Relaxed point defects in CoAs3 (Im-3)

Each is one defect in a periodic cell, named by the atoms that it adds and removes. Nearby atoms may have rearranged, and its site needn't be the most stable one. Unless it was free, the lattice is the bulk crystal's, which may come from another functional.

One interstitial Zn atom (As48Co16Zn, charge +2), loosely relaxed in r2SCAN:
65
Lattice="-8.2001 -8.2001 0 -8.2001 0 -8.2001 0 -8.2001 -8.2001" pbc="T T T"
Zn -8.632 -8.788 -15.892
As -12.306 -13.528 -15.102
As -12.303 -11.052 -15.123
Co -10.222 -10.225 -14.377
Co -14.352 -14.343 -14.345
As -8.196 -6.946 -13.558
As -15.104 -12.296 -13.538
As -9.492 -12.304 -13.54
As -8.183 -9.454 -13.454
As -13.535 -15.099 -12.307
As -11.067 -15.106 -12.306
As -13.538 -9.494 -12.299
As -11.064 -9.482 -12.296
As -15.104 -12.302 -11.074
As -9.5 -12.301 -11.072
As -8.203 -6.95 -10.965
As -8.208 -9.434 -10.901
Co -14.352 -10.252 -10.262
Co -10.258 -10.248 -10.252
Co -6.157 -10.249 -10.254
Co -10.249 -14.352 -10.249
Co -10.251 -6.156 -10.243
Co -6.154 -6.154 -10.245
As -12.3 -13.535 -9.492
As -12.306 -11.064 -9.504
As -13.6 -8.203 -9.442
As -11.019 -8.202 -9.438
As -5.427 -8.201 -9.447
As -2.831 -8.195 -9.446
As -9.468 -2.942 -8.254
As -9.439 -13.587 -8.189
As -6.961 -13.591 -8.189
As -9.449 -10.998 -8.211
As -6.964 -11.011 -8.212
As -9.437 -5.513 -8.183
As -6.955 -5.448 -8.186
As -6.959 -2.847 -8.237
As -13.595 -8.182 -6.971
As -11.003 -8.206 -6.963
As -5.483 -8.203 -6.972
As -2.896 -8.161 -6.961
As -4.103 -5.324 -6.9
As -4.112 -2.85 -6.913
Co -10.259 -10.249 -6.153
Co -6.158 -10.245 -6.156
Co -6.178 -2.033 -6.163
Co -10.261 -6.156 -6.145
Co -6.151 -6.156 -6.146
Co -2.055 -6.147 -6.147
As -8.21 -9.441 -5.419
As -8.206 -6.955 -5.382
As -6.901 -4.105 -5.339
As -1.303 -4.098 -5.34
As -5.338 -6.905 -4.106
As -2.868 -6.897 -4.104
As -5.338 -1.288 -4.094
As -2.868 -1.294 -4.095
As -6.904 -4.105 -2.872
As -1.298 -4.103 -2.877
As -8.202 -9.437 -2.821
As -8.202 -6.957 -2.811
Co -2.057 -2.053 -2.055
Co -6.157 -6.155 -2.049
As -4.106 -5.339 -1.294
As -4.11 -2.866 -1.31

One interstitial Zn atom (As96Co32Zn), relaxed in r2SCAN:
129
Lattice="8.2001 8.2001 -8.2001 8.2001 8.2001 8.2001 8.2001 -8.2001 -8.2001" pbc="T T T"
Co 14.352 2.046 -14.346
As 16.4 1.238 -13.594
As 13.539 -1.3 -12.3
As 13.538 1.299 -12.297
As 15.1 4.102 -11.061
As 17.7 4.103 -11.061
As 16.4 1.243 -10.998
Co 10.257 2.059 -10.258
Co 14.353 2.053 -10.248
Co 18.447 2.053 -10.248
Co 14.349 6.151 -10.247
Co 18.451 6.152 -10.246
As 12.303 -2.859 -9.502
As 12.303 2.861 -9.501
As 12.298 5.342 -9.5
As 20.502 5.342 -9.5
As 11.007 0.003 -9.443
As 13.615 0.001 -9.433
As 9.432 -5.416 -8.199
As 9.441 -2.811 -8.2
Zn 8.213 -0.033 -8.2
As 9.44 2.809 -8.2
As 15.164 2.805 -8.2
As 17.636 2.805 -8.2
As 9.433 5.413 -8.201
As 15.164 5.399 -8.201
As 17.637 5.399 -8.2
As 11.008 -0.001 -6.956
As 13.615 0 -6.967
As 11 8.198 -6.96
As 13.595 8.2 -6.963
As 19.205 8.2 -6.963
As 21.8 8.199 -6.96
As 12.304 -2.861 -6.899
As 12.303 2.86 -6.898
As 12.298 5.341 -6.901
As 20.503 5.341 -6.901
Co 14.353 2.052 -6.151
Co 18.447 2.052 -6.152
Co 14.348 6.149 -6.156
Co 18.452 6.149 -6.156
Co 6.144 -2.058 -6.143
Co 10.258 -2.059 -6.142
Co 6.144 2.055 -6.141
Co 10.256 2.055 -6.142
Co 6.153 6.151 -6.148
Co 10.248 6.151 -6.148
Co 10.248 10.245 -6.147
As 8.201 -1.247 -5.388
As 8.2 1.244 -5.387
As 16.4 1.241 -5.4
As 8.2 6.959 -5.397
As 16.4 6.964 -5.419
As 16.4 9.435 -5.414
As 6.901 -4.104 -5.336
As 9.5 -4.104 -5.336
As 6.901 4.103 -5.336
As 9.501 4.102 -5.336
As 15.101 4.102 -5.339
As 17.7 4.102 -5.339
As 5.334 -1.299 -4.097
As 11.066 -1.298 -4.096
As 13.538 -1.299 -4.103
As 5.334 1.3 -4.093
As 11.066 1.3 -4.093
As 13.539 1.3 -4.1
As 11.062 6.9 -4.1
As 13.534 6.901 -4.108
As 19.267 6.901 -4.107
As 11.062 9.499 -4.097
As 13.535 9.499 -4.103
As 19.266 9.499 -4.104
As 6.9 4.098 -2.861
As 9.5 4.099 -2.861
As 15.1 4.098 -2.864
As 17.7 4.099 -2.864
As 15.1 12.304 -2.864
As 17.7 12.305 -2.864
As 8.2 -1.233 -2.785
As 8.2 1.237 -2.782
As 16.4 1.241 -2.804
As 8.2 6.959 -2.8
As 16.4 6.957 -2.815
As 16.4 9.448 -2.81
Co 14.352 -2.046 -2.054
Co 14.352 2.048 -2.052
Co 14.344 6.145 -2.059
Co 18.456 6.147 -2.058
Co 14.343 10.259 -2.057
Co 6.148 2.051 -2.044
Co 10.252 2.052 -2.045
Co 6.153 6.149 -2.049
Co 10.247 6.149 -2.049
As 4.097 2.86 -1.299
As 12.303 2.86 -1.299
As 12.297 5.34 -1.302
As 12.297 11.061 -1.301
As 2.801 0.002 -1.24
As 5.395 0.001 -1.237
As 11.005 0.001 -1.237
As 13.6 0.001 -1.24
As 10.987 8.201 -1.233
As 13.594 8.202 -1.243
As 6.964 2.802 0.001
As 9.436 2.802 0
As 15.168 2.784 0.001
As 6.964 5.396 0
As 9.436 5.396 0
As 15.16 5.39 -0.001
As 15.16 11.008 0.001
As 15.167 13.613 -0.001
As 10.987 8.2 1.233
As 13.594 8.199 1.243
As 4.098 2.858 1.3
As 12.302 2.858 1.3
As 12.297 5.34 1.301
As 12.298 11.06 1.302
Co 6.149 2.049 2.047
Co 10.252 2.049 2.046
Co 6.154 6.148 2.048
Co 10.248 6.148 2.048
As 8.201 6.958 2.798
As 6.901 4.098 2.861
As 9.5 4.098 2.86
As 11.062 6.902 4.097
As 11.062 9.5 4.1
As 8.2 6.962 5.394
Co 10.248 6.155 6.147
Co 10.248 10.249 6.148
